Relaxed surfaces of AgGa2 (P4/mmm)

Miller indices refer to the conventional cell with roughly a = 3.0 Å, c = 6.2 Å. A slab's termination, or an adsorbate's site, needn't be the most stable one. Unless it was free, the lattice is the bulk crystal's, which may come from another functional.

A (001) slab (2 Ag and 4 Ga atoms), relaxed in RPBE:
6
Lattice="3.0534 0 0 0 3.0534 0 0 0 24.4818" pbc="T T F"
Ga 1.527 1.527 6.97
Ag 0 0 9.109
Ga 1.527 1.527 10.944
Ga 1.527 1.527 13.538
Ag 0 0 15.373
Ga 1.527 1.527 17.512

A (001) slab with H added as an adsorbate (8 Ag, 16 Ga and 1 H atoms), relaxed in RPBE with the first 16 atoms held:
25
Lattice="6.1068 0 0 0 6.1068 0 0 0 24.4818" pbc="T T F"
Ga 1.527 1.527 5.72
Ga 4.58 1.527 5.72
Ga 1.527 4.58 5.72
Ga 4.58 4.58 5.72
Ag 0 0 7.859
Ag 3.053 0 7.859
Ag 0 3.053 7.859
Ag 3.053 3.053 7.859
Ga 1.527 1.527 9.694
Ga 4.58 1.527 9.694
Ga 1.527 4.58 9.694
Ga 4.58 4.58 9.694
Ga 1.527 1.527 12.288
Ga 4.58 1.527 12.288
Ga 1.527 4.58 12.288
Ga 4.58 4.58 12.288
Ag 3.064 3.064 14.129
Ag 6.097 3.064 14.129
Ag 3.064 6.097 14.129
Ag 6.097 6.097 14.129
Ga 1.527 1.527 15.887
Ga 4.58 1.527 16.215
Ga 1.527 4.58 16.215
Ga 4.58 4.58 16.361
H 1.527 1.527 17.478

A (001) slab with H added as an adsorbate (8 Ag, 16 Ga and 1 H atoms), relaxed in RPBE with the first 16 atoms held:
25
Lattice="6.1068 0 0 0 6.1068 0 0 0 24.4818" pbc="T T F"
Ga 1.527 1.527 5.72
Ga 4.58 1.527 5.72
Ga 1.527 4.58 5.72
Ga 4.58 4.58 5.72
Ag 0 0 7.859
Ag 3.053 0 7.859
Ag 0 3.053 7.859
Ag 3.053 3.053 7.859
Ga 1.527 1.527 9.694
Ga 4.58 1.527 9.694
Ga 1.527 4.58 9.694
Ga 4.58 4.58 9.694
Ga 1.527 1.527 12.288
Ga 4.58 1.527 12.288
Ga 1.527 4.58 12.288
Ga 4.58 4.58 12.288
Ag 0 0.003 14.112
Ag 3.053 0.029 14.121
Ag 3.053 3.025 14.121
Ag 0 3.05 14.112
Ga 1.484 4.58 16.124
Ga 4.623 4.58 16.124
Ga 1.492 1.527 16.278
Ga 4.615 1.527 16.278
H 0 4.58 17.204

A (001) slab (8 Ag and 16 Ga atoms), relaxed in RPBE with the first 16 atoms held:
24
Lattice="6.1068 0 0 0 6.1068 0 0 0 24.4818" pbc="T T F"
Ga 1.527 1.527 5.72
Ga 4.58 1.527 5.72
Ga 1.527 4.58 5.72
Ga 4.58 4.58 5.72
Ag 0 0 7.859
Ag 3.053 0 7.859
Ag 0 3.053 7.859
Ag 3.053 3.053 7.859
Ga 1.527 1.527 9.694
Ga 4.58 1.527 9.694
Ga 1.527 4.58 9.694
Ga 4.58 4.58 9.694
Ga 1.527 1.527 12.288
Ga 4.58 1.527 12.288
Ga 1.527 4.58 12.288
Ga 4.58 4.58 12.288
Ag 3.055 3.055 14.108
Ag 6.105 3.055 14.108
Ag 3.055 6.105 14.108
Ag 6.105 6.105 14.108
Ga 1.527 1.527 16.214
Ga 4.58 1.527 16.265
Ga 1.527 4.58 16.265
Ga 4.58 4.58 16.252

A (001) slab with OH added as an adsorbate (8 Ag, 16 Ga, 1 H and 1 O atoms), relaxed in RPBE with the first 16 atoms held:
26
Lattice="6.1068 0 0 0 6.1068 0 0 0 24.4818" pbc="T T F"
Ga 1.527 1.527 5.72
Ga 4.58 1.527 5.72
Ga 1.527 4.58 5.72
Ga 4.58 4.58 5.72
Ag 0 0 7.859
Ag 3.053 0 7.859
Ag 0 3.053 7.859
Ag 3.053 3.053 7.859
Ga 1.527 1.527 9.694
Ga 4.58 1.527 9.694
Ga 1.527 4.58 9.694
Ga 4.58 4.58 9.694
Ga 1.527 1.527 12.288
Ga 4.58 1.527 12.288
Ga 1.527 4.58 12.288
Ga 4.58 4.58 12.288
Ag 0.013 3.058 14.12
Ag 3.039 3.064 14.106
Ag 0.013 6.102 14.12
Ag 3.039 6.097 14.106
Ga 4.572 1.527 16.018
Ga 4.539 4.58 16.343
Ga 1.51 3.248 16.449
Ga 1.51 5.912 16.449
O 1.459 1.527 17.615
H 2.146 1.527 18.306

A (001) slab with OH added as an adsorbate (8 Ag, 16 Ga, 1 H and 1 O atoms), relaxed in RPBE with the first 16 atoms held:
26
Lattice="6.1068 0 0 0 6.1068 0 0 0 24.4818" pbc="T T F"
Ga 1.527 1.527 5.72
Ga 4.58 1.527 5.72
Ga 1.527 4.58 5.72
Ga 4.58 4.58 5.72
Ag 0 0 7.859
Ag 3.053 0 7.859
Ag 0 3.053 7.859
Ag 3.053 3.053 7.859
Ga 1.527 1.527 9.694
Ga 4.58 1.527 9.694
Ga 1.527 4.58 9.694
Ga 4.58 4.58 9.694
Ga 1.527 1.527 12.288
Ga 4.58 1.527 12.288
Ga 1.527 4.58 12.288
Ga 4.58 4.58 12.288
Ag 6.088 3.082 14.105
Ag 6.088 6.078 14.105
Ag 3.066 3.068 14.152
Ag 3.066 6.092 14.152
Ga 1.455 1.527 15.871
Ga 4.563 1.527 16.174
Ga 1.535 4.58 16.271
Ga 4.62 4.58 16.381
O 1.735 1.527 17.723
H 0.896 1.527 18.216

A (001) slab with OH added as an adsorbate (8 Ag, 16 Ga, 1 H and 1 O atoms), relaxed in RPBE with the first 16 atoms held:
26
Lattice="6.1068 0 0 0 6.1068 0 0 0 24.4818" pbc="T T F"
Ga 1.527 1.527 5.72
Ga 4.58 1.527 5.72
Ga 1.527 4.58 5.72
Ga 4.58 4.58 5.72
Ag 0 0 7.859
Ag 3.053 0 7.859
Ag 0 3.053 7.859
Ag 3.053 3.053 7.859
Ga 1.527 1.527 9.694
Ga 4.58 1.527 9.694
Ga 1.527 4.58 9.694
Ga 4.58 4.58 9.694
Ga 1.527 1.527 12.288
Ga 4.58 1.527 12.288
Ga 1.527 4.58 12.288
Ga 4.58 4.58 12.288
Ag 3.045 3.045 13.975
Ag 0.041 0.041 14.123
Ag 3.064 0.003 14.186
Ag 0.003 3.064 14.186
Ga 4.584 4.584 16.218
Ga 4.948 1.533 16.252
Ga 1.533 4.948 16.252
Ga 2.359 2.359 16.535
O 1.189 1.189 17.55
H 1.289 1.289 18.513

A (001) slab (8 Ag and 16 Ga atoms), relaxed in RPBE with the first 16 atoms held:
24
Lattice="6.1068 0 0 0 6.1068 0 0 0 24.4818" pbc="T T F"
Ga 1.527 1.527 5.72
Ga 4.58 1.527 5.72
Ga 1.527 4.58 5.72
Ga 4.58 4.58 5.72
Ag 0 0 7.859
Ag 3.053 0 7.859
Ag 0 3.053 7.859
Ag 3.053 3.053 7.859
Ga 1.527 1.527 9.694
Ga 4.58 1.527 9.694
Ga 1.527 4.58 9.694
Ga 4.58 4.58 9.694
Ga 1.527 1.527 12.288
Ga 4.58 1.527 12.288
Ga 1.527 4.58 12.288
Ga 4.58 4.58 12.288
Ag 0.003 0.001 14.114
Ag 3.05 0.001 14.113
Ag 0.003 3.053 14.114
Ag 3.05 3.053 14.113
Ga 4.578 1.527 16.25
Ga 4.577 4.58 16.255
Ga 1.526 -0.001 16.526
Ga 1.526 3.054 16.526
